Relaxed structures from a DFT study of Br2 adsorbed on bare Cu(111)

They can include metastable forms and reference structures, such as a clean host or a free molecule. Learned potentials proposed many of the starting structures, and made any amorphous part.

A slab (Br2Cu64), relaxed in r2SCAN+rVV10 with the first 32 atoms held:
66
Lattice="10.07 0 0 -5.035 8.7209 0 0 0 23" pbc="T T F"
Cu 0 1.45 5
Cu 2.52 1.45 5
Cu 5.04 1.45 5
Cu 7.55 1.45 5
Cu -1.26 3.63 5
Cu 1.26 3.63 5
Cu 3.78 3.63 5
Cu 6.29 3.63 5
Cu -2.52 5.81 5
Cu 0 5.81 5
Cu 2.52 5.81 5
Cu 5.04 5.81 5
Cu -3.78 7.99 5
Cu -1.26 7.99 5
Cu 1.26 7.99 5
Cu 3.78 7.99 5
Cu 1.26 0.73 7.06
Cu 3.78 0.73 7.06
Cu 6.29 0.73 7.06
Cu 8.81 0.73 7.06
Cu 0 2.91 7.06
Cu 2.52 2.91 7.06
Cu 5.04 2.91 7.06
Cu 7.55 2.91 7.06
Cu -1.26 5.09 7.06
Cu 1.26 5.09 7.06
Cu 3.78 5.09 7.06
Cu 6.29 5.09 7.06
Cu -2.52 7.27 7.06
Cu 0 7.27 7.06
Cu 2.52 7.27 7.06
Cu 5.04 7.27 7.06
Cu 2.485 0.019 9.134
Cu 4.995 0.023 9.104
Cu 7.521 0.024 9.088
Cu 10.054 0.013 9.109
Cu 1.247 2.194 9.12
Cu 3.748 2.19 9.105
Cu 6.246 2.196 9.11
Cu 8.781 2.205 9.081
Cu -0.032 4.38 9.089
Cu 2.486 4.377 9.092
Cu 5.008 4.392 9.112
Cu 7.524 4.399 9.103
Cu -1.303 6.576 9.135
Cu 1.226 6.563 9.086
Cu 3.759 6.556 9.111
Cu 6.266 6.562 9.12
Cu -0.058 1.493 11.118
Cu 7.53 1.483 11.115
Cu 6.267 3.647 11.101
Cu -1.288 3.651 11.12
Cu 1.21 3.671 11.127
Cu 3.723 3.673 11.096
Cu -0.02 5.824 11.117
Cu 2.463 5.835 11.122
Cu 1.246 8.003 11.103
Cu 3.711 8.035 11.113
Cu 2.446 1.51 11.174
Cu 5.042 1.503 11.162
Cu -2.535 5.809 11.175
Cu 4.955 5.818 11.171
Cu -3.845 8.037 11.16
Cu -1.27 7.992 11.164
Br 3.78 0.78 13.165
Br 6.22 6.543 13.179

A slab (Br2Cu64), relaxed in rev-vdW-DF2 with the first 32 atoms held:
66
Lattice="10.204 0 0 -5.102 8.8369 0 0 0 23.3059" pbc="T T F"
Cu 0 1.473 5.066
Cu 2.551 1.473 5.066
Cu 5.102 1.473 5.066
Cu 7.653 1.473 5.066
Cu -1.276 3.682 5.066
Cu 1.276 3.682 5.066
Cu 3.826 3.682 5.066
Cu 6.378 3.682 5.066
Cu -2.551 5.891 5.066
Cu 0 5.891 5.066
Cu 2.551 5.891 5.066
Cu 5.102 5.891 5.066
Cu -3.826 8.1 5.066
Cu -1.276 8.1 5.066
Cu 1.276 8.1 5.066
Cu 3.826 8.1 5.066
Cu 1.276 0.737 7.15
Cu 3.826 0.737 7.15
Cu 6.378 0.737 7.15
Cu 8.928 0.737 7.15
Cu 0 2.946 7.15
Cu 2.551 2.946 7.15
Cu 5.102 2.946 7.15
Cu 7.653 2.946 7.15
Cu -1.276 5.155 7.15
Cu 1.276 5.155 7.15
Cu 3.826 5.155 7.15
Cu 6.378 5.155 7.15
Cu -2.551 7.364 7.15
Cu 0 7.364 7.15
Cu 2.552 7.364 7.15
Cu 5.102 7.364 7.15
Cu 2.523 0.001 9.22
Cu 5.056 0.01 9.236
Cu 7.623 0.019 9.197
Cu 10.189 0.008 9.224
Cu 1.243 2.234 9.223
Cu 3.802 2.222 9.212
Cu 6.351 2.225 9.202
Cu 8.895 2.24 9.22
Cu -0.03 4.433 9.231
Cu 2.509 4.43 9.228
Cu 5.077 4.435 9.205
Cu -1.3 6.637 9.246
Cu 1.237 6.639 9.226
Cu 3.798 6.646 9.203
Cu 6.357 6.646 9.222
Cu 7.635 4.448 9.25
Cu -0.052 1.48 11.246
Cu 2.532 1.507 11.24
Cu 5.04 5.894 11.248
Cu 5.078 1.505 11.271
Cu 7.604 1.484 11.265
Cu -1.339 3.668 11.316
Cu 1.281 3.68 11.31
Cu 3.806 3.697 11.272
Cu 6.322 3.687 11.265
Cu -2.62 5.884 11.301
Cu 0.005 5.928 11.294
Cu 2.543 5.928 11.259
Cu -3.91 8.146 11.304
Cu 1.259 8.134 11.264
Cu 3.772 8.124 11.266
Cu -1.271 8.152 11.314
Br -0.015 4.406 13.331
Br -2.607 7.425 13.319

A slab (Br2Cu64), relaxed in vdW-DF2 with the first 32 atoms held:
66
Lattice="10.6168 0 0 -5.3084 9.1944 0 0 0 24.2489" pbc="T T F"
Cu 0 1.533 5.271
Cu 2.655 1.533 5.271
Cu 5.308 1.533 5.271
Cu 7.963 1.533 5.271
Cu -1.327 3.831 5.271
Cu 1.327 3.831 5.271
Cu 3.981 3.831 5.271
Cu 6.636 3.831 5.271
Cu -2.655 6.13 5.271
Cu 0 6.13 5.271
Cu 2.655 6.13 5.271
Cu 5.308 6.13 5.271
Cu -3.981 8.428 5.271
Cu -1.327 8.428 5.271
Cu 1.327 8.428 5.271
Cu 3.981 8.428 5.271
Cu 1.327 0.766 7.439
Cu 3.981 0.766 7.439
Cu 6.636 0.766 7.439
Cu 9.289 0.766 7.439
Cu 0 3.065 7.439
Cu 2.655 3.065 7.439
Cu 5.308 3.065 7.439
Cu 7.963 3.065 7.439
Cu -1.327 5.363 7.439
Cu 1.327 5.363 7.439
Cu 3.981 5.363 7.439
Cu 6.636 5.363 7.439
Cu -2.655 7.662 7.439
Cu 0 7.662 7.439
Cu 2.655 7.662 7.439
Cu 5.308 7.662 7.439
Cu 5.264 0.003 9.607
Cu 7.94 0.016 9.557
Cu 1.298 2.324 9.592
Cu 3.967 2.307 9.573
Cu 6.616 2.307 9.564
Cu 9.262 2.332 9.588
Cu -2.661 4.627 9.627
Cu -0.025 4.608 9.61
Cu 2.615 4.604 9.601
Cu 5.291 4.607 9.566
Cu -3.991 6.911 9.595
Cu -1.346 6.899 9.633
Cu 1.293 6.9 9.594
Cu 3.961 6.912 9.56
Cu -2.675 9.187 9.597
Cu 5.308 9.193 9.589
Cu -0.048 1.526 11.687
Cu 7.92 1.533 11.719
Cu 2.653 1.571 11.68
Cu 5.299 1.565 11.729
Cu 3.977 3.839 11.729
Cu 6.583 3.823 11.719
Cu 5.244 6.117 11.689
Cu 0.04 6.18 11.744
Cu 2.671 6.17 11.704
Cu 3.932 8.448 11.719
Cu 1.331 8.462 11.72
Cu -1.402 3.791 11.781
Cu 1.364 3.813 11.769
Cu -2.735 6.091 11.754
Cu -4.081 8.482 11.766
Cu -1.285 8.496 11.78
Br 0.004 4.579 13.875
Br -2.703 7.708 13.853

A slab (Br2Cu64), relaxed in RPBE with the first 32 atoms held:
66
Lattice="10.3882 0 0 -5.1941 8.9965 0 0 0 23.7268" pbc="T T F"
Cu 0 1.5 5.158
Cu 2.598 1.5 5.158
Cu 5.194 1.5 5.158
Cu 7.792 1.5 5.158
Cu -1.299 3.749 5.158
Cu 1.299 3.749 5.158
Cu 3.895 3.749 5.158
Cu 6.493 3.749 5.158
Cu -2.598 5.998 5.158
Cu 0 5.998 5.158
Cu 2.598 5.998 5.158
Cu 5.194 5.998 5.158
Cu -3.895 8.247 5.158
Cu -1.299 8.247 5.158
Cu 1.299 8.247 5.158
Cu 3.895 8.247 5.158
Cu 1.299 0.75 7.279
Cu 3.895 0.75 7.279
Cu 6.493 0.75 7.279
Cu 9.089 0.75 7.279
Cu 0 2.999 7.279
Cu 2.598 2.999 7.279
Cu 5.194 2.999 7.279
Cu 7.792 2.999 7.279
Cu -1.299 5.248 7.279
Cu 1.299 5.248 7.279
Cu 3.895 5.248 7.279
Cu 6.493 5.248 7.279
Cu -2.598 7.497 7.279
Cu 0 7.497 7.279
Cu 2.598 7.497 7.279
Cu 5.194 7.497 7.279
Cu 2.568 0.001 9.386
Cu 5.145 0.009 9.402
Cu 7.761 0.019 9.36
Cu 10.375 0.007 9.389
Cu 1.265 2.276 9.388
Cu 3.871 2.262 9.374
Cu 6.466 2.265 9.365
Cu 9.055 2.283 9.386
Cu -2.614 4.531 9.421
Cu -0.031 4.513 9.397
Cu 2.554 4.509 9.394
Cu 5.169 4.515 9.368
Cu -1.323 6.756 9.417
Cu 1.257 6.757 9.393
Cu 3.867 6.766 9.365
Cu 6.473 6.766 9.388
Cu -0.054 1.504 11.439
Cu 2.579 1.537 11.433
Cu 5.129 5.999 11.442
Cu 5.17 1.533 11.466
Cu 7.741 1.51 11.459
Cu -1.359 3.735 11.522
Cu 1.304 3.746 11.512
Cu 3.877 3.764 11.466
Cu 6.437 3.754 11.46
Cu -2.671 5.997 11.51
Cu 0.008 6.029 11.502
Cu 2.591 6.036 11.453
Cu -3.981 8.293 11.506
Cu -1.297 8.3 11.52
Cu 1.281 8.281 11.459
Cu 3.839 8.271 11.459
Br -0.001 4.467 13.574
Br -2.667 7.577 13.562
